Relaxed surfaces of Ba2ZnSe3 (Pnma)

Miller indices refer to the conventional cell with roughly a = 9.2 Å, b = 4.4 Å, c = 17.8 Å. A slab's termination, or an adsorbate's site, needn't be the most stable one. Unless it was free, the lattice is the bulk crystal's, which may come from another functional.

A (214) slab (48 Ba, 72 Se and 24 Zn atoms), relaxed in r2SCAN+rVV10 with the first 54 atoms held:
144
Lattice="12.6758 0 0 -0.4096 21.7359 0 0 0 34.9342" pbc="T T F"
Zn 12.134 13.582 14.721
Ba 0.261 17.495 14.707
Zn 2.994 2.623 14.847
Zn 2.73 8.453 14.939
Ba 5.053 15.317 15.08
Zn 5.855 19.23 15.066
Se 3.466 18.306 15.332
Se 10.785 6.551 15.621
Ba 12.035 9.664 15.568
Se 8.775 9.927 15.648
Se 7.41 17.42 15.62
Se 0.604 2.668 15.808
Ba 5.258 5.711 15.985
Ba 9.226 20.213 16.012
Se 2.437 10.593 16.125
Se -0.19 20.374 16.236
Ba 5.697 10.753 16.349
Ba 10.075 3.52 16.376
Se 2.053 6.563 16.552
Se 4.548 2.679 16.74
Se 7.513 13.546 16.741
Se 6.148 21.039 16.713
Ba 2.888 21.302 16.793
Se 11.457 12.661 17.029
Zn 9.068 11.736 17.294
Ba 9.87 15.649 17.281
Zn 12.603 0.777 17.421
Zn 12.339 6.607 17.513
Zn 2.789 17.384 17.64
Ba 1.987 13.471 17.653
Se 0.399 16.46 17.906
Ba 8.968 7.818 18.141
Se 7.718 4.705 18.195
Se 5.708 8.081 18.221
Se 4.343 15.574 18.194
Se 10.213 0.822 18.382
Ba 2.192 3.865 18.558
Ba 6.16 18.367 18.586
Se 12.046 8.747 18.699
Se 9.42 18.528 18.809
Ba 7.008 1.674 18.95
Ba 2.63 8.907 18.922
Se 11.662 4.716 19.126
Se 1.481 0.833 19.313
Se 4.447 11.7 19.314
Se 3.082 19.193 19.286
Ba -0.178 19.456 19.367
Se 8.391 10.814 19.602
Zn 6.001 9.89 19.868
Ba 6.803 13.803 19.854
Zn 9.127 20.667 19.995
Zn 9.273 4.761 20.087
Ba 11.596 11.625 20.227
Zn -0.278 15.538 20.214
Se 7.331 11.962 8.007
Ba 6.915 9.11 9.054
Zn 8.399 12.169 10.037
Ba 11.554 19.224 10.132
Se 9.978 0.132 10.186
Se 0.983 21.41 10.249
Ba 5.332 13.501 10.29
Zn 12.155 1.1 10.371
Se 2.188 13.684 10.432
Se 4.342 10.181 10.464
Se 6.785 6.295 10.772
Se 8.711 14.342 10.929
Ba 3.07 2.267 11.007
Se 6.188 2.29 11.032
Se 12.538 3.218 11.404
Ba 11.965 14.463 11.383
Ba 9.206 3.083 11.456
Ba 3.811 7.296 11.534
Se 0.967 17.337 11.541
Se 8.276 10.242 11.616
Zn 2.609 15.485 11.951
Se 4.902 16.348 11.968
Zn 6.086 4.419 12.181
Ba 3.491 19.242 12.153
Zn 5.86 10.353 12.354
Zn 8.873 21.054 12.476
Ba 8.06 17.096 12.594
Se 6.556 20.105 12.785
Ba 2.352 11.546 12.865
Se 1.217 8.328 13.045
Se 10.478 19.262 13.034
Se 11.814 11.798 13.101
Se 3.646 4.506 13.273
Ba 8.293 7.591 13.433
Ba 0.013 0.356 13.535
Se 5.483 12.467 13.474
Se 3.242 0.483 13.639
Ba 8.779 12.654 13.791
Ba 0.568 5.353 13.903
Se 9.62 1.18 14.078
Se 7.66 4.492 14.122
Se 5.19 8.427 14.102
Ba 6.355 1.383 14.163
Se 10.567 15.445 14.191
Se 1.792 14.539 14.433
Se 10.065 14.582 20.501
Se 1.29 13.675 20.743
Se 4.606 2.893 20.812
Ba 5.911 6.001 20.771
Se 6.666 20.693 20.832
Se 2.646 6.205 20.856
Ba 11.698 2.031 21.031
Ba 3.078 16.466 21.143
Se 9.024 6.902 21.295
Ba 12.253 7.028 21.399
Se 6.374 16.653 21.46
Ba 3.564 21.529 21.501
Se 8.621 2.879 21.661
Se 0.043 17.322 21.833
Se 1.378 9.858 21.9
Se 10.639 20.792 21.89
Se 5.3 9.016 22.149
Ba 9.504 17.574 22.069
Ba 3.797 12.024 22.34
Zn 2.984 8.067 22.458
Zn 5.996 18.768 22.58
Zn 6.18 2.966 22.753
Ba 8.366 9.878 22.781
Se 6.954 12.772 22.966
Zn 9.248 13.635 22.984
Se 3.58 18.878 23.318
Ba 8.456 0.088 23.4
Se 10.89 11.783 23.393
Se 12.404 4.166 23.531
Ba 3.06 4.302 23.478
Ba -0.108 14.657 23.551
Se 6.078 5.095 23.903
Ba 9.196 5.117 23.927
Se 3.146 14.778 24.005
Se 5.481 1.09 24.162
Se 9.669 15.436 24.502
Se 7.515 18.94 24.47
Zn 0.111 6.284 24.563
Ba 6.524 15.619 24.644
Se 2.288 7.252 24.748
Se 10.874 7.711 24.685
Ba 0.303 9.896 24.803
Zn 3.457 16.951 24.898
Ba 4.942 20.011 25.88
Se 4.526 17.158 26.928

A (212) slab (32 Ba, 48 Se and 16 Zn atoms), relaxed in r2SCAN+rVV10 with the first 44 atoms held:
96
Lattice="12.6758 0 0 6.1331 18.7634 0 0 0 28.7027" pbc="T T F"
Zn 9.273 3.885 12.105
Zn 9.331 13.214 12.252
Ba 5.902 5.222 12.377
Se 2.642 5.497 12.382
Se 14.056 9.277 12.44
Ba 16.413 11.447 12.383
Se 7.615 18.659 12.439
Se 8.98 6.268 12.659
Ba 12.24 6.483 12.829
Se 6.942 12.398 12.761
Ba 12.702 14.419 12.892
Se 5.324 8.504 12.96
Se 15.962 14.634 13.063
Se 4.652 2.243 13.282
Ba 8.53 9.455 13.339
Se 10.886 11.625 13.281
Se 9.624 15.405 13.339
Ba 6.364 15.68 13.344
Zn 2.935 7.688 13.469
Zn 15.669 17.017 13.616
Ba 11.801 1.534 13.863
Se 8.596 2.509 14.175
Se 13.28 17.323 14.528
Ba 10.075 18.298 14.84
Zn 6.206 2.816 15.087
Zn 6.265 12.145 15.234
Ba 2.835 4.153 15.358
Se 12.251 4.428 15.363
Se 10.99 8.208 15.422
Ba 13.346 10.378 15.364
Se 17.224 17.59 15.42
Se 5.913 5.198 15.64
Se 3.875 11.329 15.743
Ba 9.173 5.414 15.811
Se 14.934 7.435 15.942
Ba 9.636 13.35 15.873
Se 12.896 13.565 16.044
Se 1.585 1.174 16.264
Ba 5.463 8.386 16.32
Se 7.819 10.556 16.263
Se 6.558 14.336 16.321
Ba 15.974 14.611 16.326
Zn 12.544 6.619 16.451
Zn 12.603 15.948 16.597
Ba 5.193 3.675 8.308
Se 2.117 4.589 8.466
Se 5.772 6.621 9.343
Se 4.436 0.949 9.482
Ba 8.981 6.413 9.513
Se 4.505 10.445 9.453
Zn 12.799 5.069 9.619
Se 12.076 7.337 9.558
Ba 6.997 12.312 9.563
Zn 12.241 14.193 9.69
Ba 2.756 7.607 9.798
Se 9.959 13.452 9.809
Se 6.299 15.787 9.882
Se 14.009 12.701 10.027
Ba 15.715 15.511 10.009
Se 8.459 9.547 10.105
Se 7.798 3.418 10.2
Se 12.682 16.458 10.186
Zn 6.085 8.846 10.334
Ba 9.464 16.819 10.283
Ba 11.67 10.506 10.4
Ba 2.267 2.617 11.006
Zn 5.833 17.834 11.019
Se 11.686 3.577 11.211
Ba 6.959 0.695 11.596
Se 16.253 18.371 11.593
Ba 8.784 0.374 17.107
Se 5.622 1.462 17.11
Se 10.189 16.256 17.492
Zn 3.366 1.999 17.684
Ba 6.932 17.216 17.697
Ba 10.206 9.326 18.303
Ba 12.412 3.014 18.419
Zn 15.79 10.987 18.369
Se 9.194 3.375 18.517
Se 14.077 16.415 18.503
Se 13.417 10.286 18.598
Ba 6.16 4.322 18.694
Se 7.867 7.132 18.676
Se 2.901 4.045 18.821
Se 11.916 6.381 18.894
Ba 6.443 12.225 18.905
Zn 9.635 5.64 19.013
Ba 14.879 7.521 19.14
Se 9.8 12.495 19.145
Zn 9.076 14.764 19.084
Se 11.306 0.12 19.221
Se 4.695 9.387 19.25
Ba 12.895 13.42 19.189
Se 16.103 13.211 19.36
Se 7.083 15.244 20.237
Ba 16.683 16.158 20.395

A (015) slab (32 Ba, 48 Se and 16 Zn atoms), relaxed in r2SCAN+rVV10:
96
Lattice="9.1068 0 0 0 28.2458 0 0 0 27.4655" pbc="T T F"
Se 6.165 6.351 7.79
Se 7.495 20.474 7.79
Se 3.034 1.376 8.33
Se 1.519 15.499 8.33
Ba 2.821 12.636 8.418
Ba 1.732 26.759 8.418
Se 4.697 10.178 8.902
Se 8.963 24.3 8.902
Zn 6.198 8.318 9.04
Zn 7.462 22.441 9.04
Ba 4.002 4.475 9.074
Ba 0.552 18.598 9.074
Zn 1.25 1.774 9.762
Zn 3.304 15.897 9.762
Ba 8.018 5.55 10.204
Ba 5.642 19.673 10.204
Se 8.138 8.726 10.538
Se 4.73 14.063 10.458
Se 5.522 22.849 10.538
Se 8.93 28.186 10.458
Se 6.204 2.961 10.719
Se 7.457 17.084 10.719
Ba 6.87 11.636 10.817
Ba 6.79 25.759 10.817
Ba 2.509 9.038 11.053
Se 1.242 12.042 11.094
Ba 2.044 23.161 11.053
Se 3.312 26.165 11.094
Se 1.497 3.679 11.151
Se 3.057 17.802 11.151
Se 4.533 6.462 11.697
Se 0.02 20.585 11.697
Ba 3.861 1.129 11.817
Ba 0.692 15.252 11.817
Zn 3.392 12.748 12.136
Zn 1.161 26.871 12.136
Zn 5.69 4.484 12.59
Zn 7.971 18.607 12.59
Ba 8.301 2.017 12.964
Se 4.579 10.681 13.034
Ba 5.359 16.14 12.964
Se 9.081 24.804 13.034
Se 7.458 13.642 13.437
Se 6.202 27.765 13.437
Se 7.881 5.216 13.53
Ba 6.817 8.207 13.541
Se 5.779 19.339 13.53
Ba 6.844 22.33 13.541
Ba 2.29 5.555 13.924
Se 1.226 8.546 13.936
Ba 2.263 19.678 13.924
Se 3.328 22.669 13.936
Se 1.648 0.12 14.028
Se 2.905 14.243 14.028
Se 4.528 3.081 14.431
Se 0.026 17.204 14.431
Ba 0.806 11.745 14.502
Ba 3.748 25.868 14.502
Zn 3.417 9.278 14.875
Zn 1.136 23.401 14.875
Zn 5.714 1.013 15.33
Zn 7.946 15.136 15.33
Ba 5.246 12.632 15.649
Ba 8.415 26.755 15.649
Se 4.574 7.3 15.768
Se 9.086 21.423 15.768
Se 7.61 10.082 16.315
Se 6.05 24.205 16.315
Se 7.865 1.72 16.371
Ba 6.598 4.724 16.412
Se 5.795 15.843 16.371
Ba 7.063 18.847 16.412
Ba 2.236 2.126 16.648
Ba 2.317 16.249 16.648
Se 2.903 10.8 16.746
Se 1.65 24.923 16.746
Se 0.968 5.036 16.928
Se 3.585 19.159 16.928
Se 0.177 13.822 17.008
Se 4.377 27.945 17.008
Ba 1.089 8.212 17.261
Ba 3.465 22.335 17.261
Zn 7.857 11.988 17.704
Zn 5.803 26.111 17.704
Zn 2.909 5.444 18.426
Ba 5.105 9.287 18.391
Zn 1.644 19.567 18.426
Ba 8.555 23.409 18.391
Se 4.41 3.584 18.564
Se 0.143 17.707 18.564
Ba 6.286 1.126 19.047
Ba 7.375 15.249 19.047
Se 6.073 12.386 19.136
Se 7.588 26.509 19.136
Se 2.942 7.411 19.675
Se 1.612 21.534 19.675

A (113) slab (32 Ba, 48 Se and 16 Zn atoms), relaxed in r2SCAN+rVV10:
96
Lattice="10.1178 0 0 -4.355 21.2991 0 0 0 29.1722" pbc="T T F"
Ba -0.357 13.219 7.991
Se 2.36 3.144 8.2
Se -0.948 10.142 8.416
Se 2.993 10.965 8.406
Se 6.746 13.14 8.668
Se 4.03 20.406 8.776
Ba 9.679 2.097 9.065
Se -0.877 16.379 9.215
Ba 2.124 17.923 9.239
Zn 6.442 0.301 9.376
Zn -3.053 15.318 9.445
Ba -0.576 7.334 9.454
Zn 1.065 10.593 9.731
Se 0.046 20.388 9.805
Zn 2.223 4.658 9.911
Ba -2.914 18.989 9.939
Se 5.083 16.596 9.974
Ba 4.283 8.719 10.147
Ba 3.996 13.382 10.337
Se 6.784 2.414 10.383
Se 0.688 12.791 10.937
Se 4.128 5.583 10.952
Ba 3.711 2.035 11.178
Se 0.103 4.615 11.247
Ba -2.25 11.348 11.196
Se 7.297 7.97 11.537
Se 0.786 0.58 11.57
Se 1.202 8.736 11.603
Zn 0.159 19.519 12.2
Se 4.77 10.944 12.284
Se 2.12 18.044 12.342
Ba -0.038 15.549 12.417
Ba 3.478 21.143 12.366
Ba 7.176 4.917 12.493
Zn 0.376 2.681 12.865
Se 7.111 14.081 12.872
Zn -0.9 8.405 13.044
Se -1.909 18.281 12.979
Ba 5.22 16.753 13.284
Ba 2.28 6.222 13.443
Se 3.175 14.311 13.543
Ba 1.836 11.321 13.639
Se 4.882 0.147 13.675
Zn 5.167 12.909 13.768
Se 2.384 3.097 14.194
Se -1.299 10.509 14.221
Se 8.521 2.381 14.421
Ba 5.933 9.025 14.564
Ba -2.604 21.145 14.608
Se -0.838 6.49 14.752
Se 5.3 5.774 14.978
Se 4.628 19.661 14.951
Zn -1.839 17.261 15.404
Se 2.802 8.724 15.497
Ba 1.493 18.849 15.534
Se 0.153 15.859 15.629
Ba 5.403 2.649 15.729
Ba -1.891 13.417 15.889
Zn 8.583 0.466 16.128
Se 5.237 11.889 16.193
Zn 7.307 6.19 16.307
Se 6.336 16.089 16.3
Ba 0.508 3.954 16.679
Ba -0.15 9.027 16.806
Se 1.209 12.126 16.83
Ba 3.367 14.621 16.755
Se -1.441 19.226 16.889
Zn 3.169 10.651 16.972
Se 6.481 0.136 17.569
Se 0.386 0.902 17.636
Se 6.898 8.291 17.602
Se 7.581 4.256 17.925
Ba 3.972 6.836 17.994
Ba 5.578 18.823 17.976
Se 3.556 3.289 18.22
Se 2.641 17.38 18.236
Se 0.899 6.457 18.789
Ba -0.667 16.788 18.836
Ba 3.401 0.152 19.025
Ba 6.242 11.181 19.233
Se -1.755 13.574 19.198
Zn 5.46 4.214 19.262
Se 3.283 9.782 19.368
Zn 2.264 19.577 19.441
Ba 8.26 1.537 19.718
Zn 6.381 14.853 19.727
Zn 1.242 8.57 19.797
Ba 1.204 12.247 19.933
Se 4.206 13.791 19.958
Ba 8.122 6.774 20.107
Se -0.701 9.764 20.396
Se -3.417 17.03 20.504
Se 0.335 19.205 20.766
Se 4.277 20.029 20.756
Se 5.324 5.727 20.972
Ba 3.686 16.951 21.182

A (114) slab (32 Ba, 48 Se and 16 Zn atoms), relaxed in r2SCAN+rVV10 with the first 46 atoms held:
96
Lattice="10.1178 0 0 -2.4341 23.7459 0 0 0 29.6269" pbc="T T F"
Zn 1.019 12.092 12.32
Ba 4.186 9.863 12.378
Ba 3.651 3.399 12.806
Ba 2.009 19.255 12.816
Se 0.756 1.896 12.864
Se 0.277 5.939 12.892
Se 4.257 6.698 12.873
Se -1.046 17.846 12.854
Se 4.001 21.753 13.064
Zn 2.053 23.237 13.131
Ba 3.776 14.838 13.289
Ba 7.75 1.076 13.386
Zn 7.038 16.423 13.545
Se 5.091 17.907 13.611
Se 7.268 9.216 13.803
Se 1.131 9.975 13.783
Se 0.652 14.018 13.812
Se 0.02 21.814 13.822
Ba 7.874 12.515 13.869
Ba 7.083 20.405 13.859
Ba 7.339 6.051 14.297
Zn 0.389 3.822 14.355
Se 4.75 12.083 14.74
Se 4.854 1.179 14.887
Ba 2.265 7.211 15.33
Zn -0.902 9.44 15.271
Ba 1.73 0.747 15.758
Se 8.473 3.286 15.843
Se 2.336 4.046 15.824
Se 7.151 15.194 15.805
Ba 0.088 16.603 15.768
Se 6.519 22.99 15.815
Se 2.08 19.1 16.016
Zn 0.132 20.584 16.082
Ba 1.855 12.186 16.241
Ba 3.395 22.17 16.338
Zn 5.117 13.771 16.496
Se 3.17 15.255 16.562
Se 9.328 7.323 16.735
Se 5.347 6.564 16.754
Ba 5.953 9.863 16.821
Se 8.849 11.366 16.763
Ba 5.162 17.753 16.811
Se -1.901 19.162 16.773
Ba 5.418 3.399 17.249
Zn 8.586 1.169 17.307
Se 1.427 14.464 7.747
Ba 1.317 17.69 8.049
Ba 1.462 11.374 8.687
Se -1.573 17.38 8.787
Zn 2.701 14.567 9.68
Se 8.369 0.804 9.843
Se 2.659 4.383 9.844
Se 1.004 20.406 9.867
Se 2.249 8.654 9.968
Ba 4.024 22.076 9.985
Zn -1.106 19.209 10.323
Zn 6.403 1.963 10.544
Ba -0.301 3.795 10.54
Ba 5.933 17.557 10.526
Se 7.014 20.624 10.602
Se 2.756 16.727 10.692
Se -0.843 11.813 10.767
Se 4.385 0.625 10.902
Zn 2.859 6.46 10.906
Ba -0.483 15.132 10.886
Ba -1.017 23.059 10.878
Se 3.149 12.617 11.003
Ba -0.54 8.661 11.534
Se 6.638 14.751 11.808
Se 6.802 3.848 11.862
Se 2.803 9.414 17.764
Se 0.532 22.257 17.819
Ba 0.027 4.601 18.093
Se 6.456 0.645 18.624
Zn 6.746 6.802 18.721
Se 5.22 12.637 18.725
Ba 8.188 13.949 18.749
Ba 7.654 21.875 18.741
Se 0.33 1.449 18.859
Se 4.415 20.28 18.934
Se 0.157 16.384 19.025
Ba -0.212 9.466 19.087
Zn 3.202 11.299 19.083
Ba 1.238 19.451 19.101
Zn 8.277 17.799 19.304
Ba 3.146 14.931 19.642
Se 7.355 4.608 19.658
Se 6.945 8.879 19.783
Se 1.236 12.458 19.784
Se 6.167 16.601 19.76
Zn 4.47 22.441 19.947
Se -1.374 19.627 20.839
Ba 8.143 1.888 20.94
Ba 5.854 19.317 21.578
Se 5.743 22.544 21.88

A (114) slab (48 Ba, 72 Se and 24 Zn atoms), relaxed in r2SCAN+rVV10 with the first 46 atoms held:
144
Lattice="10.1178 0 0 -2.4341 23.7459 0 0 0 35.5296" pbc="T T F"
Ba 2.265 7.211 15.33
Zn -0.902 9.44 15.271
Ba 1.73 0.747 15.758
Se 8.473 3.286 15.843
Se 2.336 4.046 15.824
Se 7.151 15.194 15.805
Ba 0.088 16.603 15.768
Se 6.519 22.99 15.815
Se 2.08 19.1 16.016
Zn 0.132 20.584 16.082
Ba 1.855 12.186 16.241
Ba 3.395 22.17 16.338
Zn 5.117 13.771 16.496
Se 3.17 15.255 16.562
Se 9.328 7.323 16.735
Se 5.347 6.564 16.754
Ba 5.953 9.863 16.821
Se 8.849 11.366 16.763
Ba 5.162 17.753 16.811
Se -1.901 19.162 16.773
Ba 5.418 3.399 17.249
Zn 8.586 1.169 17.307
Se 2.83 9.43 17.692
Se 0.499 22.273 17.838
Zn 7.295 6.788 18.223
Ba 0.345 4.558 18.281
Ba 8.285 13.95 18.719
Ba 7.493 21.84 18.709
Se 6.552 0.634 18.795
Se 0.415 1.393 18.776
Se 5.23 12.541 18.757
Se 4.598 20.337 18.766
Se 0.159 16.448 18.967
Zn -1.789 17.932 19.033
Ba -0.066 9.533 19.192
Ba 1.474 19.517 19.289
Zn 3.196 11.119 19.448
Se 1.249 12.603 19.514
Se 3.427 3.911 19.706
Se 7.407 4.671 19.686
Se 6.928 8.713 19.715
Se 6.296 16.509 19.724
Ba 4.032 7.21 19.772
Ba 3.241 15.1 19.762
Ba 3.497 0.746 20.2
Zn 4.231 22.263 20.258
Se 1.478 14.501 7.773
Ba 1.401 17.701 8.032
Ba 1.52 11.443 8.68
Se -1.541 17.421 8.679
Se 2.585 4.53 9.749
Zn 2.749 14.604 9.721
Se 1.04 20.486 9.747
Se 8.403 0.821 9.833
Se 2.371 8.735 9.92
Zn -1.129 19.431 9.897
Ba 4.039 22.107 9.989
Se 7.04 20.686 10.546
Zn 6.441 1.944 10.561
Ba -0.332 3.775 10.562
Ba 6.03 17.594 10.595
Se 2.815 16.776 10.699
Zn 2.962 6.566 10.802
Se -0.782 11.778 10.768
Se 4.409 0.656 10.9
Ba -0.476 15.16 10.863
Ba -0.995 23.12 10.865
Se 3.198 12.644 11.026
Ba -0.364 8.654 11.58
Se 6.79 3.886 11.811
Se 6.644 14.75 11.798
Ba 4.263 9.853 12.348
Zn 1.069 12.096 12.328
Ba 3.633 3.562 12.624
Ba 1.923 19.267 12.79
Se 0.779 1.862 12.858
Se 4.262 6.773 12.858
Se -1.101 17.776 12.865
Se 0.154 5.855 13.011
Se 4.041 21.731 13.067
Zn 2.096 23.251 13.143
Ba 3.82 14.894 13.346
Ba 7.799 1.122 13.478
Zn 7.086 16.389 13.598
Se 5.103 17.941 13.647
Se 7.353 9.248 13.689
Se 0.657 14.05 13.745
Ba 7.873 12.525 13.808
Ba 7.15 20.398 13.839
Se 0.039 21.832 13.783
Se 1.248 10.031 13.879
Ba 7.256 6.049 14.218
Zn 0.369 3.838 14.387
Se 4.762 12.089 14.741
Se 4.856 1.203 14.857
Se 0.907 6.754 20.673
Se -1.434 19.614 20.788
Zn 5.393 4.119 21.142
Ba 8.625 1.908 21.312
Se 3.29 9.871 21.747
Ba 6.297 11.304 21.691
Ba 5.573 19.178 21.721
Se 2.081 21.672 21.651
Se 2.672 17.653 21.785
Se 6.093 22.455 21.841
Se 8.343 13.762 21.883
Zn 6.36 15.314 21.932
Ba 8.082 6.835 22.052
Ba -0.492 16.809 22.184
Zn 1.233 8.452 22.386
Se 5.609 2.102 22.518
Se -0.713 9.972 22.463
Se 1.501 1.184 22.672
Se 4.983 6.095 22.672
Ba 1.406 12.436 22.739
Se 4.43 13.927 22.665
Ba 2.13 4.395 22.905
Zn 2.26 19.607 23.201
Ba -0.934 21.85 23.182
Se 9.09 4.072 23.719
Se 6.803 16.953 23.732
Ba 3.693 23.049 23.95
Se 0.131 19.059 24.503
Se 1.354 7.301 24.63
Zn 2.801 1.391 24.728
Ba 4.323 8.582 24.665
Ba 3.805 16.543 24.667
Se 0.514 14.927 24.83
Se 4.11 19.925 24.762
Ba 7.417 14.109 24.935
Ba 6.095 4.182 24.968
Zn 9.439 6.013 24.969
Se 6.407 11.017 24.984
Ba -0.711 9.596 25.54
Zn 4.458 12.272 25.633
Se 0.957 22.968 25.61
Se 7.477 7.136 25.697
Se 3.178 3.428 25.78
Se 2.289 11.217 25.782
Zn 0.579 17.099 25.808
Ba 1.809 20.26 26.85
Se 4.87 14.282 26.851
Ba 1.928 14.002 27.498
Se 1.851 17.202 27.757

A (211) slab (32 Ba, 48 Se and 16 Zn atoms), relaxed in r2SCAN+rVV10:
96
Lattice="12.6758 0 0 3.0666 17.9436 0 0 0 27.8288" pbc="T T F"
Se 10.709 3.021 7.742
Se 6.18 14.437 8.566
Ba 5.209 2.682 8.685
Zn 12.58 4.04 8.708
Zn 12.161 13.155 8.716
Se 2.222 3.38 8.783
Ba 6.978 11.121 8.81
Ba 2.921 14.389 8.775
Se 12.501 15.51 8.766
Se 9.941 12.259 8.924
Ba 9.294 15.392 8.934
Se 4.49 9.277 8.972
Se 13.919 11.723 9.257
Zn 5.804 16.668 9.292
Se 5.865 5.54 9.445
Ba 9.162 5.247 9.47
Se 12.212 6.332 9.522
Ba 2.756 6.518 9.719
Ba 10.352 0.758 9.83
Se 8.486 8.522 9.789
Ba 11.674 9.498 9.928
Se 3.611 17.327 9.92
Zn 6.131 7.88 10.055
Se 7.619 17.868 10.215
Se 7.724 2.341 10.85
Zn 9.309 12.421 11.419
Ba 2.083 1.806 11.644
Ba 3.758 10.675 11.732
Ba 12.68 13.807 11.93
Se 3.244 13.935 11.932
Se 11.627 2.71 12.042
Se 6.943 11.735 11.988
Se 9.552 14.799 12.03
Se 14.058 8.599 12.096
Ba 6.313 14.961 12.134
Zn 2.972 16.388 12.188
Zn 9.298 3.157 12.636
Ba 5.945 4.645 12.608
Se 2.689 4.907 12.603
Se 10.904 11.08 12.645
Se 9.011 5.617 12.722
Ba 12.269 5.859 12.801
Se 5.323 7.913 12.766
Se 13.307 16.87 12.921
Ba 10.124 17.915 12.933
Ba 8.514 8.888 13.001
Zn 2.996 7.238 13.326
Se 4.582 17.265 13.802
Se 4.617 1.796 14.027
Zn 6.204 11.824 14.503
Ba 13.362 10.174 14.828
Ba 11.752 1.147 14.896
Se 8.569 2.192 14.907
Ba 9.606 13.203 15.028
Se 3.877 11.149 15.063
Se 12.864 13.445 15.107
Se 10.971 7.982 15.184
Se 6.51 14.155 15.226
Ba 3.255 14.417 15.221
Zn 12.577 15.904 15.193
Zn 6.227 2.673 15.641
Ba 2.887 4.1 15.695
Se 7.817 10.462 15.733
Se 12.323 4.263 15.799
Se 2.257 7.327 15.841
Se 10.249 16.351 15.787
Se 5.955 5.127 15.897
Ba 9.196 5.255 15.899
Ba 5.441 8.386 16.097
Ba 7.116 17.256 16.184
Zn 12.567 6.64 16.409
Se 14.152 16.721 16.979
Se 1.581 1.194 17.614
Zn 3.069 11.182 17.774
Se 5.589 1.734 17.909
Ba 10.201 9.563 17.901
Ba 8.457 0.36 17.999
Se 13.39 10.54 18.04
Ba 6.443 12.544 18.11
Se 9.663 12.729 18.306
Se 3.335 13.521 18.384
Ba 12.713 13.815 18.359
Zn 3.396 2.394 18.536
Se 7.956 7.339 18.572
Ba 12.582 3.67 18.895
Se 11.935 6.802 18.904
Se 4.709 9.784 18.857
Ba 2.222 7.941 19.019
Se 6.978 15.682 19.046
Se 9.375 3.552 19.063
Ba 6.278 4.672 19.054
Zn 9.715 5.907 19.113
Zn 9.296 15.022 19.121
Ba 3.99 16.379 19.144
Se 3.019 4.625 19.263
Se 11.167 16.041 20.087

A (213) slab (32 Ba, 48 Se and 16 Zn atoms), relaxed in r2SCAN+rVV10 with the first 56 atoms held:
96
Lattice="12.6758 0 0 -3.4761 20.0556 0 0 0 31.3527" pbc="T T F"
Se -0.19 19.387 12.314
Zn 2.73 7.399 12.559
Se 9.624 0.052 12.702
Ba 6.364 0.323 12.748
Ba -0.641 8.68 13.026
Se 8.775 8.951 13.072
Zn 2.994 1.605 13.216
Se 10.785 5.6 13.479
Se 2.437 9.672 13.46
Ba 5.697 9.86 13.661
Se 7.513 12.681 13.691
Ba 5.258 4.813 13.947
Ba 9.87 14.835 13.957
Se -1.218 11.839 14.091
Zn 2.789 16.602 14.091
Se 0.604 1.773 14.163
Se 2.053 5.73 14.401
Zn 9.068 10.956 14.473
Se 0.399 15.719 14.473
Ba 10.075 2.69 14.616
Ba 1.987 12.723 14.606
Se 4.343 14.878 14.872
Ba 6.16 17.698 14.903
Se 4.548 1.903 15.085
Se 9.42 17.886 15.104
Zn -0.337 5.898 15.348
Se 3.082 18.607 15.491
Ba -0.178 18.878 15.537
Ba 8.968 7.179 15.815
Se 5.708 7.451 15.861
Zn 12.603 0.104 16.005
Se -0.629 8.172 16.249
Se 7.718 4.099 16.268
Ba 2.63 8.36 16.45
Se 4.447 11.18 16.481
Ba 2.192 3.312 16.736
Ba 6.803 13.335 16.746
Se 8.391 10.339 16.88
Zn -0.278 15.102 16.88
Se 10.213 0.272 16.952
Se 11.662 4.23 17.19
Zn 6.001 9.456 17.262
Se 10.009 14.219 17.262
Ba 7.008 1.19 17.406
Ba -1.08 11.223 17.396
Se 1.277 13.377 17.661
Ba 3.093 16.198 17.692
Se 1.481 0.403 17.874
Se 6.353 16.386 17.893
Zn 9.273 4.397 18.137
Se 0.015 17.107 18.281
Ba 9.431 17.378 18.327
Ba 5.902 5.679 18.605
Se 2.642 5.95 18.651
Zn 6.06 18.659 18.794
Se 8.98 6.671 19.038
Se 4.301 8.443 8.027
Ba 3.822 5.782 9.42
Zn 5.357 8.91 10.019
Ba 2.311 10.293 10.12
Se -0.799 10.487 10.3
Se 1.249 7.031 10.676
Se 5.667 11.156 10.659
Se -2.024 14.317 10.923
Ba 8.972 11.471 11
Ba 0.465 16.105 11.305
Zn -0.406 12.561 11.433
Se 1.965 13.319 11.398
Se 3.722 3.201 11.525
Se 3.408 17.285 11.708
Zn 5.679 17.965 11.708
Se 5.161 7.194 11.84
Ba 5.135 14.152 11.848
Se 7.457 16.482 11.779
Ba 0.669 4.292 12.036
Ba 9.273 19.149 12.246
Ba -0.483 6.909 19.107
Ba 11.597 1.71 19.316
Ba 3.656 11.906 19.505
Se 3.629 18.864 19.513
Zn 3.111 8.093 19.645
Se 5.382 8.773 19.645
Se 1.333 9.576 19.574
Se 8.544 2.801 19.827
Zn 9.196 13.497 19.919
Ba 8.326 9.953 20.047
Se 6.825 12.739 19.955
Se -1.861 11.741 20.43
Ba -0.182 14.587 20.352
Se 3.123 14.902 20.694
Se 7.541 19.027 20.677
Se 9.589 15.571 21.053
Ba 6.479 15.765 21.233
Zn 3.433 17.147 21.334
Ba 8.444 0.22 21.933
Se 4.489 17.615 23.326
